Relaxed crystal structures

ZnGa6SiAs8 (F-43m), relaxed in r2SCAN:
{"group": "F-43m", "cell": {"a": 11.296}, "sites": [["Zn", "4a", 0, 0, 0], ["Si", "4b", 0.5, 0.5, 0.5], ["Ga", "24g", 0.0088, 0.25, 0.25], ["As", "16e", 0.1225, 0.1225, 0.1225], ["As", "16e", 0.6239, 0.6239, 0.6239]]}

ZnAs2 (C2/c), relaxed in r2SCAN:
{"group": "C2/c", "cell": {"a": 11.325, "b": 11.324, "c": 8.936, "beta": 108.41}, "sites": [["Zn", "8f", 0.0846, 0.1858, 0.0749], ["Zn", "8f", 0.3279, 0.9409, 0.068], ["As", "8f", 0.8359, 0.9349, 0.0924], ["As", "8f", 0.0805, 0.6876, 0.0836], ["As", "8f", 0.749, 0.8116, 0.2563], ["As", "4e", 0, 0.0649, 0.25], ["As", "4e", 0, 0.5592, 0.25]]}

ZnGaAs3 (Pnn2), relaxed in r2SCAN:
{"group": "Pnn2", "cell": {"a": 15.434, "b": 5.45, "c": 5.521}, "sites": [["Ga", "2a", 0, 0, 0], ["Ga", "2b", 0, 0.5, 0.5495], ["Zn", "4c", 0.1863, 0.8986, 0.4162], ["As", "4c", 0.0904, 0.2403, 0.2815], ["As", "4c", 0.1003, 0.7578, 0.7672], ["As", "4c", 0.1797, 0.5602, 0.094]]}
